Relaxed structures from a DFT study of Cl on Zr's site in free-standing monolayer ZrNCl (β)

They can include metastable forms and reference structures, such as a clean host or a free molecule. Learned potentials proposed many of the starting structures, and made any amorphous part.

A slab (Cl55N54Zr53, charge +1), relaxed in HSE06:
162
Lattice="16.2183 9.3637 0 -16.2183 9.3637 0 0 0 22" pbc="T T F"
Cl 0.062 2.267 7.293
Cl -1.867 17.609 7.427
Cl -5.383 5.123 7.532
Cl -1.816 5.192 7.505
Cl 5.416 5.215 7.498
Cl 9.04 5.236 7.524
Cl 1.814 5.27 7.473
Cl -10.771 8.287 7.489
Cl -7.181 8.291 7.495
Cl -3.6 8.326 7.491
Cl 7.251 8.337 7.523
Cl -0.004 8.383 7.482
Cl 3.615 8.364 7.494
Cl -12.602 11.44 7.521
Cl -8.996 11.438 7.497
Cl 12.547 11.418 7.506
Cl -5.402 11.453 7.501
Cl -1.811 11.494 7.509
Cl 1.787 11.5 7.517
Cl 5.416 11.457 7.512
Cl 7.245 14.522 7.505
Cl -3.629 14.602 7.539
Cl -0.048 14.599 7.533
Cl 3.578 14.566 7.527
Cl 1.844 17.633 7.473
Cl 10.934 8.392 7.641
Cl 9.049 11.401 7.556
Zr -1.533 1.127 8.911
Zr 0.012 16.755 9.243
Zr -3.573 4.145 9.312
Zr 0.035 4.238 9.265
Zr 3.601 4.174 9.289
Zr -8.992 7.261 9.287
Zr -5.396 7.27 9.288
Zr -1.797 7.319 9.277
Zr 1.814 7.332 9.273
Zr 5.387 7.291 9.295
Zr 8.973 7.261 9.332
Zr -10.803 10.374 9.296
Zr -7.212 10.381 9.29
Zr -3.609 10.407 9.292
Zr 0.001 10.441 9.296
Zr 3.594 10.442 9.3
Zr 7.181 10.412 9.317
Zr -9.034 13.503 9.297
Zr -5.428 13.488 9.31
Zr -1.81 13.529 9.313
Zr 5.413 13.527 9.306
Zr 9.02 13.506 9.324
Zr 1.786 13.576 9.338
Zr 3.617 16.628 9.299
Zr -14.351 10.415 9.364
Zr 10.751 10.393 9.408
Zr -3.641 16.568 9.369
N 0.01 0.065 9.54
N 1.77 3.188 9.711
N -10.774 6.22 9.738
N -7.181 6.205 9.748
N -3.589 6.229 9.729
N 7.193 6.237 9.747
N 0.011 6.319 9.714
N 3.596 6.262 9.732
N -12.559 9.294 9.726
N -8.994 9.337 9.738
N -5.399 9.352 9.739
N -1.802 9.397 9.737
N 1.798 9.41 9.74
N -10.819 12.474 9.738
N -7.222 12.468 9.745
N -1.731 3.075 9.776
N 5.395 9.376 9.751
N 9.001 9.369 9.791
N 12.986 9.477 9.754
N 10.834 12.405 9.808
N -3.614 12.493 9.757
N -0.013 12.523 9.772
N 3.595 12.516 9.763
N 7.227 12.478 9.767
N -5.401 15.588 9.794
N -1.861 15.641 9.803
N 1.735 15.658 9.799
N 13.512 9.938 10.771
N -3.58 4.179 11.432
N 3.611 4.18 11.433
N -0.008 4.283 11.414
N -8.97 7.26 11.438
N -5.394 7.277 11.438
N -1.807 7.32 11.427
N 1.815 7.332 11.431
N 5.391 7.287 11.441
N -10.782 10.394 11.446
N -7.204 10.387 11.443
N -3.613 10.408 11.446
N -14.185 10.523 11.394
N -9.026 13.513 11.444
N 3.658 16.589 11.433
N 8.976 7.256 11.46
N -0.003 10.436 11.451
N 3.601 10.426 11.454
N 7.193 10.4 11.47
N -5.435 13.5 11.463
N -1.826 13.53 11.465
N 5.429 13.51 11.457
N 9.053 13.491 11.47
N 1.806 13.551 11.485
N -0.003 16.654 11.456
N 12.53 7.365 11.572
N 10.865 10.268 11.555
Zr 1.818 3.097 11.883
Zr -1.707 3.29 11.877
Zr -10.778 6.234 11.901
Zr -7.188 6.229 11.901
Zr 3.589 6.245 11.891
Zr 7.157 6.215 11.903
Zr -3.594 6.271 11.881
Zr 0.021 6.325 11.883
Zr -9.008 9.342 11.899
Zr 8.943 9.338 11.938
Zr -12.614 9.368 11.921
Zr -5.41 9.355 11.895
Zr -1.802 9.389 11.893
Zr 1.803 9.397 11.899
Zr 5.376 9.365 11.908
Zr -7.244 12.449 11.903
Zr -10.838 12.462 11.891
Zr -3.626 12.461 11.913
Zr 0.01 12.505 11.922
Zr 3.61 12.503 11.914
Zr 7.212 12.484 11.92
Zr 10.842 12.465 11.935
Zr -5.484 15.539 11.94
Zr -1.844 15.553 11.909
Zr 1.884 15.649 11.967
Cl -0.688 17.834 12.483
Zr 12.382 9.136 12.637
Cl -0.16 2.083 13.458
Cl 3.641 2.12 13.725
Cl -3.484 2.192 13.654
Cl -8.967 5.179 13.699
Cl -5.364 5.182 13.692
Cl 1.787 5.241 13.678
Cl 5.395 5.209 13.69
Cl -1.797 5.26 13.674
Cl -14.134 8.192 13.749
Cl -10.723 8.293 13.691
Cl -7.175 8.303 13.69
Cl -3.6 8.331 13.686
Cl 3.592 8.339 13.693
Cl 7.142 8.311 13.703
Cl -0.005 8.359 13.69
Cl -8.998 11.433 13.694
Cl -5.412 11.432 13.698
Cl 5.414 11.438 13.707
Cl 9.043 11.418 13.717
Cl -1.816 11.462 13.699
Cl 1.793 11.46 13.707
Cl -7.248 14.524 13.708
Cl 3.653 14.524 13.712
Cl -3.643 14.565 13.707
Cl -0.054 14.622 13.711
Cl 10.427 8.186 13.899
Cl 13.478 8.612 14.707

A slab (Cl55N54Zr53, net moment 1 μB), relaxed in HSE06:
162
Lattice="16.2183 9.3637 0 -16.2183 9.3637 0 0 0 22" pbc="T T F"
Cl -0.007 2.033 7.905
Cl -3.603 2.09 7.872
Cl 3.595 2.096 7.894
Cl -8.981 5.19 7.89
Cl -5.387 5.184 7.904
Cl -1.803 5.184 7.9
Cl 1.789 5.211 7.885
Cl 5.391 5.199 7.893
Cl 8.982 5.196 7.885
Cl -10.825 8.331 7.898
Cl -7.209 8.31 7.89
Cl -3.608 8.316 7.886
Cl -0.004 8.34 7.88
Cl 3.609 8.332 7.882
Cl 7.216 8.323 7.891
Cl 10.831 8.344 7.906
Cl 14.467 8.367 7.934
Cl -9.033 11.437 7.896
Cl -5.428 11.432 7.882
Cl -1.814 11.448 7.882
Cl 5.43 11.441 7.886
Cl 9.041 11.439 7.906
Cl 1.81 11.454 7.883
Cl -3.642 14.563 7.873
Cl -0.007 14.561 7.909
Cl 3.631 14.565 7.878
Cl -14.515 8.383 7.979
Zr 14.336 10.446 9.595
Zr 1.867 1.083 9.68
Zr -7.194 4.154 9.705
Zr -3.603 4.178 9.722
Zr -0.002 4.195 9.693
Zr 3.603 4.188 9.704
Zr 7.19 4.154 9.698
Zr -12.592 7.274 9.703
Zr -8.998 7.272 9.695
Zr -5.407 7.283 9.696
Zr -1.804 7.309 9.688
Zr 1.803 7.312 9.682
Zr 5.404 7.29 9.692
Zr 8.992 7.272 9.695
Zr 12.585 7.271 9.696
Zr -10.802 10.403 9.718
Zr -7.217 10.396 9.692
Zr -3.617 10.404 9.687
Zr -0.001 10.424 9.688
Zr 3.613 10.411 9.687
Zr 7.214 10.402 9.697
Zr 10.803 10.4 9.73
Zr -5.432 13.512 9.681
Zr -1.831 13.507 9.693
Zr 1.823 13.512 9.697
Zr 5.425 13.519 9.688
Zr -0.007 16.519 9.768
N 1.792 3.159 10.139
N -10.786 6.227 10.131
N -7.195 6.229 10.145
N -3.599 6.249 10.146
N 7.192 6.234 10.14
N 10.781 6.225 10.127
N -0.001 6.274 10.125
N 3.598 6.262 10.136
N -9.008 9.351 10.143
N -5.414 9.357 10.137
N -1.806 9.382 10.131
N 1.804 9.387 10.128
N 5.413 9.367 10.137
N -7.234 12.474 10.135
N -3.633 12.476 10.13
N -0.003 12.496 10.135
N 3.626 12.483 10.133
N 7.232 12.479 10.142
N -1.887 15.576 10.117
N 1.867 15.581 10.121
N -5.38 3.111 10.166
N -1.806 3.101 10.168
N 5.384 3.119 10.154
N -12.61 9.386 10.152
N 9.011 9.357 10.15
N 12.64 9.405 10.175
N -0.03 0.021 10.305
N 1.958 1.144 11.794
N -0.012 4.231 11.826
N 7.191 4.155 11.849
N -12.562 7.272 11.826
N -8.991 7.271 11.845
N -5.404 7.284 11.848
N -1.805 7.311 11.837
N 1.803 7.315 11.831
N 5.403 7.291 11.843
N 8.988 7.273 11.843
N 12.546 7.277 11.823
N -7.21 10.398 11.844
N -3.615 10.401 11.839
N -0.002 10.415 11.838
N 3.612 10.407 11.839
N 7.21 10.402 11.849
N -5.434 13.509 11.832
N -1.827 13.494 11.843
N 1.819 13.5 11.846
N 5.428 13.513 11.839
N -0.013 16.361 11.782
Cl -0.297 0.279 11.946
N -1.746 1.024 11.855
N -7.186 4.15 11.855
N -3.583 4.18 11.869
N 3.598 4.192 11.855
N -10.797 10.394 11.865
N 10.809 10.382 11.875
Zr -5.392 3.113 12.316
Zr 5.392 3.113 12.31
Zr -1.761 3.204 12.338
Zr 1.795 3.185 12.325
Zr -7.199 6.235 12.3
Zr 7.192 6.234 12.296
Zr -3.601 6.268 12.302
Zr 0.003 6.3 12.286
Zr 3.601 6.269 12.295
Zr -12.598 9.311 12.345
Zr 12.582 9.28 12.349
Zr -9.005 9.353 12.302
Zr -5.411 9.365 12.294
Zr -1.805 9.388 12.288
Zr 1.803 9.39 12.286
Zr 5.406 9.369 12.294
Zr 8.997 9.35 12.305
Zr -7.226 12.475 12.292
Zr -3.623 12.479 12.293
Zr -0.001 12.5 12.29
Zr 3.615 12.486 12.296
Zr 7.219 12.48 12.298
Zr -5.44 15.58 12.287
Zr -1.809 15.579 12.316
Zr 1.798 15.597 12.314
Zr 5.425 15.591 12.292
Cl -14.296 8.264 14.043
Cl -3.563 2.07 14.072
Cl 3.624 2.114 14.115
Cl 0.007 2.336 14.122
Cl -8.989 5.189 14.096
Cl -5.393 5.2 14.103
Cl 5.401 5.215 14.097
Cl 8.99 5.192 14.093
Cl -1.805 5.263 14.097
Cl 1.806 5.275 14.092
Cl -10.765 8.303 14.107
Cl -7.197 8.317 14.099
Cl -3.606 8.332 14.095
Cl -0.001 8.346 14.09
Cl 3.604 8.337 14.092
Cl 7.198 8.32 14.098
Cl 10.762 8.302 14.104
Cl -9.004 11.444 14.101
Cl -5.419 11.435 14.092
Cl -1.815 11.431 14.092
Cl 1.81 11.433 14.093
Cl 5.417 11.438 14.096
Cl 9.018 11.44 14.105
Cl -3.661 14.524 14.087
Cl -0.009 14.5 14.128
Cl 3.644 14.537 14.092
Cl -2.001 17.569 14.102

A slab (Cl55N54Zr53, net moment 1 μB), relaxed in HSE06:
162
Lattice="16.2183 9.3637 0 -16.2183 9.3637 0 0 0 22" pbc="T T F"
Cl 0.099 2.197 7.702
Cl -1.8 5.24 7.848
Cl 14.272 8.274 7.824
Cl 12.545 11.452 7.824
Cl -5.406 5.177 7.896
Cl 1.839 5.199 7.901
Cl 5.411 5.182 7.94
Cl 9.022 5.227 7.949
Cl -14.315 8.279 7.854
Cl -10.808 8.335 7.942
Cl -7.208 8.328 7.917
Cl -3.613 8.346 7.897
Cl 3.612 8.321 7.915
Cl 7.236 8.31 7.938
Cl 0.004 8.363 7.889
Cl -12.58 11.434 7.907
Cl -9.022 11.448 7.945
Cl 5.417 11.432 7.921
Cl 9.027 11.418 7.939
Cl -5.411 11.472 7.931
Cl -1.81 11.499 7.927
Cl 1.798 11.477 7.923
Cl 7.232 14.548 7.91
Cl 3.625 14.559 7.924
Cl -3.615 14.611 7.972
Cl -0.016 14.611 7.956
Cl 10.933 8.41 8.059
Zr -1.668 1.059 9.351
Zr -3.576 4.158 9.642
Zr 0.03 4.184 9.648
Zr -14.45 10.36 9.604
Zr 3.587 4.132 9.738
Zr -12.594 7.281 9.727
Zr -8.994 7.276 9.717
Zr -5.395 7.284 9.701
Zr -1.799 7.31 9.668
Zr 1.803 7.301 9.699
Zr 5.395 7.268 9.731
Zr -7.215 10.406 9.729
Zr -3.606 10.432 9.716
Zr -0.002 10.442 9.711
Zr 3.6 10.413 9.719
Zr 7.205 10.391 9.729
Zr -9.027 13.512 9.746
Zr -5.41 13.537 9.743
Zr 5.42 13.515 9.715
Zr 9.016 13.516 9.714
Zr 1.811 13.557 9.741
Zr 0.019 16.695 9.737
N -0.017 0.042 9.843
Zr 9.003 7.276 9.766
Zr 12.641 7.31 9.82
Zr -10.838 10.388 9.759
Zr 10.808 10.437 9.796
Zr -1.805 13.569 9.756
N -1.738 3.117 10.015
N -3.591 6.222 10.118
N -0.003 6.27 10.108
N -1.804 9.393 10.139
N 1.791 3.048 10.169
N -5.387 3.111 10.174
N -10.774 6.222 10.157
N -7.184 6.227 10.152
N 3.592 6.224 10.163
N 7.199 6.23 10.189
N 10.82 6.255 10.207
N -12.665 9.377 10.221
N -9.016 9.362 10.178
N -5.403 9.368 10.158
N 1.794 9.382 10.151
N 5.399 9.352 10.168
N 9.011 9.361 10.198
N -10.836 12.467 10.198
N -7.219 12.488 10.183
N -3.602 12.514 10.186
N -0.005 12.523 10.18
N 3.609 12.491 10.17
N 7.23 12.47 10.166
N 1.84 15.631 10.177
N -1.826 15.665 10.211
N 12.81 9.578 10.351
N 13.695 10.304 11.333
N -3.545 4.126 11.799
N -0.042 4.177 11.773
N -5.377 7.275 11.846
N -1.809 7.307 11.811
N 1.784 7.292 11.842
N -7.178 4.144 11.866
N 3.545 4.141 11.879
N -12.536 7.256 11.862
N -8.969 7.268 11.861
N 5.382 7.269 11.876
N 8.982 7.266 11.904
N 12.555 7.301 11.929
N -14.555 10.279 11.917
N -10.825 10.375 11.905
N -7.203 10.396 11.877
N -3.603 10.422 11.863
N -0.005 10.429 11.858
N 3.595 10.401 11.867
N 7.187 10.394 11.881
N 10.765 10.377 11.934
N -9.041 13.505 11.892
N -5.426 13.517 11.891
N 1.816 13.539 11.887
N 5.433 13.502 11.861
N -1.804 13.57 11.899
N 0.034 16.574 11.859
Zr -1.857 3.018 12.142
Zr 1.707 3.132 12.31
Zr 5.366 3.098 12.34
Zr -7.176 6.233 12.303
Zr -3.571 6.238 12.272
Zr -0.028 6.244 12.265
Zr 3.568 6.234 12.308
Zr 7.173 6.221 12.337
Zr -9 9.346 12.326
Zr -5.392 9.361 12.308
Zr -1.801 9.382 12.294
Zr 1.785 9.372 12.304
Zr 5.38 9.354 12.321
Zr -7.226 12.469 12.334
Zr -3.599 12.503 12.335
Zr 0.003 12.518 12.328
Zr 3.612 12.486 12.323
Zr 7.219 12.475 12.319
Zr 10.829 12.472 12.318
Zr 5.45 15.579 12.315
Zr -12.603 9.282 12.384
Zr 8.957 9.349 12.354
Zr -5.443 15.573 12.359
Zr 1.833 15.628 12.365
Zr -1.773 15.668 12.381
Zr 12.483 9.266 12.601
Cl -15.892 9.542 12.594
Cl -1.835 5.253 14.034
Cl -3.527 2.08 14.125
Cl 3.527 2.057 14.099
Cl -0.155 2.476 14.146
Cl -8.964 5.183 14.111
Cl -5.345 5.171 14.082
Cl 1.759 5.228 14.073
Cl 5.36 5.182 14.124
Cl -10.703 8.294 14.122
Cl -7.164 8.3 14.109
Cl -3.59 8.32 14.086
Cl -0.02 8.325 14.083
Cl 3.573 8.316 14.11
Cl 7.157 8.31 14.137
Cl -9.019 11.428 14.131
Cl -5.406 11.431 14.122
Cl -1.804 11.448 14.114
Cl 1.797 11.437 14.114
Cl 5.408 11.426 14.118
Cl 9.007 11.453 14.138
Cl -7.244 14.538 14.141
Cl 3.687 14.481 14.115
Cl -3.638 14.553 14.146
Cl 14.265 8.297 14.198
Cl 0.008 14.565 14.153
Cl 10.659 8.272 14.256
Cl 2.242 17.42 14.298

A slab (Cl55N54Zr53, charge +1), relaxed in HSE06:
162
Lattice="16.2183 9.3637 0 -16.2183 9.3637 0 0 0 22" pbc="T T F"
Cl 0.083 2.231 7.693
Cl 14.272 8.25 7.818
Cl 12.524 11.453 7.822
Cl 1.911 17.613 7.834
Cl -5.41 5.189 7.913
Cl 1.84 5.18 7.937
Cl -1.804 5.253 7.872
Cl -7.191 8.342 7.945
Cl -3.599 8.368 7.937
Cl 0.005 8.365 7.936
Cl -12.574 11.422 7.918
Cl 7.227 14.544 7.935
Cl 5.41 5.179 7.973
Cl 9.047 5.236 7.987
Cl -10.795 8.32 7.956
Cl 3.598 8.315 7.958
Cl 7.226 8.305 7.973
Cl 5.396 11.43 7.958
Cl 9.011 11.411 7.961
Cl -9.003 11.454 7.972
Cl -5.38 11.5 7.977
Cl -1.794 11.521 7.988
Cl 1.784 11.485 7.978
Cl -3.558 14.643 8.042
Cl -0.014 14.605 7.974
Cl 3.597 14.562 7.968
Cl 10.945 8.404 8.087
Zr -1.702 1.086 9.323
Zr -3.598 4.175 9.644
Zr -14.44 10.335 9.581
Zr 0.039 16.758 9.638
Zr 0.023 4.168 9.651
Zr -12.583 7.27 9.734
Zr -8.981 7.278 9.73
Zr -5.389 7.3 9.721
Zr -1.795 7.309 9.696
Zr 1.799 7.288 9.732
Zr 5.418 13.508 9.741
Zr 9.008 13.518 9.727
N -0.04 0.067 9.768
Zr 3.583 4.113 9.76
Zr 5.386 7.258 9.759
Zr 9.003 7.276 9.789
Zr 12.661 7.323 9.841
Zr -10.82 10.383 9.764
Zr -7.2 10.417 9.755
Zr -3.588 10.448 9.757
Zr -0.001 10.443 9.756
Zr 3.59 10.408 9.756
Zr 7.192 10.384 9.751
Zr 10.792 10.437 9.803
Zr -9.022 13.514 9.768
Zr -5.394 13.549 9.782
Zr -1.779 13.602 9.816
Zr 1.804 13.567 9.786
N -1.763 3.119 10.015
N -3.592 6.232 10.139
N -0.004 6.245 10.136
N 1.782 2.986 10.185
N -10.768 6.22 10.176
N -7.176 6.232 10.17
N 3.585 6.202 10.195
N 7.2 6.229 10.216
N 10.846 6.276 10.241
N 5.387 9.344 10.202
N -12.641 9.352 10.211
N -9.002 9.363 10.197
N -5.387 9.386 10.192
N -1.795 9.393 10.184
N 1.786 9.371 10.196
N 9.004 9.358 10.219
N -10.834 12.463 10.213
N -7.204 12.501 10.216
N -3.572 12.541 10.238
N -0.006 12.54 10.237
N 3.597 12.494 10.21
N 7.223 12.464 10.189
N 10.818 12.474 10.182
N 1.786 15.664 10.233
N 12.802 9.57 10.349
N -1.719 15.742 10.295
N 13.709 10.273 11.329
N -3.567 4.131 11.8
N -0.042 4.138 11.778
N -1.801 7.298 11.842
N -7.186 4.148 11.879
N 3.516 4.101 11.892
N -12.522 7.237 11.873
N -8.96 7.268 11.875
N -5.371 7.286 11.866
N 1.778 7.274 11.876
N 5.37 7.253 11.904
N 8.984 7.262 11.925
N -14.619 10.082 11.862
N -10.824 10.368 11.912
N -7.197 10.404 11.902
N -3.589 10.44 11.904
N -0.002 10.446 11.902
N 3.588 10.4 11.904
N 7.18 10.387 11.904
N 10.762 10.377 11.943
N -9.046 13.499 11.913
N -5.416 13.533 11.927
N 5.434 13.5 11.887
N 1.821 13.57 11.93
N 0.173 17.009 11.895
N 12.588 7.309 11.952
N -1.792 13.644 11.952
Zr -1.875 3.021 12.131
Zr 1.671 3.047 12.3
Zr -10.738 6.207 12.336
Zr -7.168 6.237 12.321
Zr -3.572 6.237 12.292
Zr -0.027 6.218 12.288
Zr 3.555 6.202 12.334
Zr -8.992 9.349 12.345
Zr -5.383 9.372 12.339
Zr -1.795 9.38 12.334
Zr 1.782 9.362 12.344
Zr 7.219 12.468 12.343
Zr 10.816 12.479 12.328
Zr 7.167 6.215 12.362
Zr 10.775 6.221 12.389
Zr -12.594 9.267 12.383
Zr 5.372 9.341 12.352
Zr 8.949 9.348 12.376
Zr -10.861 12.451 12.351
Zr -7.226 12.475 12.364
Zr -3.588 12.524 12.377
Zr 0.01 12.535 12.374
Zr 3.615 12.483 12.357
Zr -1.787 15.742 12.417
Zr 1.906 15.657 12.397
Cl -15.952 9.227 12.468
Zr 12.468 9.297 12.619
Cl -0.184 2.212 13.999
Cl -1.821 5.176 14.032
Cl 3.471 2.002 14.074
Cl -3.54 2.084 14.129
Cl 1.722 5.145 14.079
Cl -8.96 5.185 14.127
Cl -5.345 5.171 14.094
Cl 5.339 5.155 14.136
Cl -10.708 8.289 14.127
Cl -7.164 8.304 14.124
Cl -3.581 8.316 14.11
Cl -0.021 8.313 14.11
Cl 3.562 8.298 14.133
Cl -9.032 11.423 14.144
Cl -5.399 11.447 14.147
Cl 5.406 11.428 14.14
Cl -1.789 11.491 14.146
Cl 1.794 11.465 14.146
Cl 9.007 11.451 14.148
Cl 3.686 14.509 14.134
Cl 0.027 14.72 14.118
Cl 7.154 8.302 14.154
Cl 14.233 8.304 14.248
Cl -7.245 14.542 14.161
Cl -3.611 14.6 14.164
Cl -13.976 8.085 14.307
Cl 10.66 8.275 14.266

A slab (Cl55N54Zr53, charge -1, net moment 2 μB), relaxed in HSE06:
162
Lattice="16.2183 9.3637 0 -16.2183 9.3637 0 0 0 22" pbc="T T F"
Cl -5.413 11.433 7.548
Cl -3.637 14.562 7.547
Cl -3.597 2.09 7.579
Cl 0 2.065 7.615
Cl 3.588 2.1 7.603
Cl -8.985 5.196 7.553
Cl -5.377 5.187 7.568
Cl -1.776 5.174 7.606
Cl 1.787 5.177 7.614
Cl 5.372 5.194 7.586
Cl 8.971 5.194 7.55
Cl -10.819 8.342 7.579
Cl -7.191 8.31 7.551
Cl -3.584 8.309 7.564
Cl 0.004 8.306 7.58
Cl 3.592 8.317 7.573
Cl 7.194 8.322 7.56
Cl 10.811 8.341 7.573
Cl -14.425 8.376 7.615
Cl 14.417 8.365 7.591
Cl -9.036 11.444 7.569
Cl -1.8 11.443 7.562
Cl 5.409 11.447 7.557
Cl 9.025 11.442 7.567
Cl 1.802 11.457 7.564
Cl -0.002 14.578 7.593
Cl 3.623 14.577 7.56
Zr 1.837 1.067 9.417
Zr -3.603 4.165 9.388
Zr 3.585 4.161 9.438
Zr 7.187 4.157 9.38
Zr -12.595 7.294 9.396
Zr -8.992 7.274 9.368
Zr -5.391 7.281 9.37
Zr -1.788 7.285 9.393
Zr 1.8 7.297 9.396
Zr 5.39 7.285 9.381
Zr 8.984 7.273 9.368
Zr 12.579 7.276 9.379
Zr -10.799 10.406 9.405
Zr -7.203 10.396 9.361
Zr -3.596 10.406 9.368
Zr 0.001 10.43 9.38
Zr 3.6 10.423 9.373
Zr 7.203 10.404 9.37
Zr 10.805 10.398 9.402
Zr 14.388 10.39 9.369
Zr -5.426 13.513 9.354
Zr -1.82 13.538 9.382
Zr 1.811 13.549 9.39
Zr 5.413 13.529 9.366
Zr 9.019 13.518 9.374
Zr 0.024 4.157 9.454
Zr -0.007 16.595 9.465
N 0.006 0.011 9.762
N -5.395 3.114 9.833
N -10.782 6.233 9.807
N -7.184 6.23 9.81
N -3.59 6.243 9.825
N 3.591 6.247 9.844
N 7.182 6.236 9.815
N 10.764 6.218 9.796
N -8.987 9.349 9.808
N -5.393 9.358 9.805
N -1.793 9.367 9.819
N 1.8 9.389 9.816
N 5.398 9.371 9.813
N 8.996 9.358 9.817
N -7.23 12.473 9.801
N -3.616 12.482 9.805
N -0.001 12.506 9.82
N 3.609 12.501 9.815
N 7.219 12.484 9.81
N -1.882 15.603 9.805
N 1.861 15.617 9.819
N -1.797 3.107 9.87
N 1.799 3.124 9.894
N 5.387 3.123 9.852
N 0.009 6.237 9.86
N -12.601 9.394 9.867
N 12.607 9.383 9.861
N -3.624 4.183 11.536
N 7.209 4.162 11.529
N -12.551 7.274 11.523
N -8.979 7.269 11.515
N -5.396 7.286 11.521
N -1.801 7.299 11.541
N 1.801 7.331 11.529
N 5.403 7.301 11.529
N 8.98 7.276 11.516
N 12.526 7.255 11.505
N 14.342 10.323 11.539
N -10.748 10.391 11.538
N -7.186 10.397 11.51
N -3.599 10.406 11.517
N -0.003 10.429 11.526
N 3.604 10.427 11.521
N 7.197 10.41 11.521
N -5.427 13.503 11.502
N -1.818 13.523 11.529
N 1.807 13.538 11.537
N 5.42 13.518 11.516
N 9.017 13.518 11.524
N -0.022 16.477 11.49
N -0.009 4.186 11.626
N 3.597 4.182 11.6
N 10.777 10.392 11.552
N -14.224 10.505 11.565
Zr -1.839 3.175 11.977
Zr -10.79 6.232 11.97
Zr -7.194 6.237 11.966
Zr 7.193 6.24 11.974
Zr -3.603 6.263 11.984
Zr 0.008 6.28 12.014
Zr 3.603 6.274 11.999
Zr 12.539 9.267 12.046
Zr -8.977 9.351 11.97
Zr -5.394 9.368 11.963
Zr -1.797 9.387 11.973
Zr 1.801 9.4 11.972
Zr 5.396 9.38 11.97
Zr 8.981 9.353 11.974
Zr -10.799 12.475 12.007
Zr -7.212 12.474 11.961
Zr -3.609 12.492 11.966
Zr -0.002 12.522 11.972
Zr 3.6 12.51 11.975
Zr 7.207 12.485 11.968
Zr 10.801 12.474 11.985
Zr -5.446 15.574 11.96
Zr -1.803 15.629 11.998
Zr 1.779 15.657 12.001
Zr -12.552 9.316 12.054
Zr 1.81 3.167 12.174
Cl -0.597 1.072 12.663
Cl -3.599 2.084 13.789
Cl -8.985 5.191 13.776
Cl -5.408 5.204 13.785
Cl -1.831 5.223 13.802
Cl 5.438 5.236 13.796
Cl 1.866 5.437 13.817
Cl -14.248 8.289 13.762
Cl -10.713 8.287 13.797
Cl -7.178 8.316 13.776
Cl -3.607 8.334 13.782
Cl 7.192 8.334 13.781
Cl 10.708 8.301 13.793
Cl -0.011 8.366 13.791
Cl 3.62 8.378 13.782
Cl -12.348 11.429 13.841
Cl -8.939 11.441 13.781
Cl -5.405 11.431 13.77
Cl -1.813 11.443 13.779
Cl 8.995 11.45 13.787
Cl 1.805 11.454 13.782
Cl 5.414 11.452 13.778
Cl -3.681 14.498 13.77
Cl -0.01 14.538 13.809
Cl 3.649 14.545 13.782
Cl -7.221 14.556 13.775
Cl -2.138 17.479 13.866
Cl 0.829 2.552 14.453
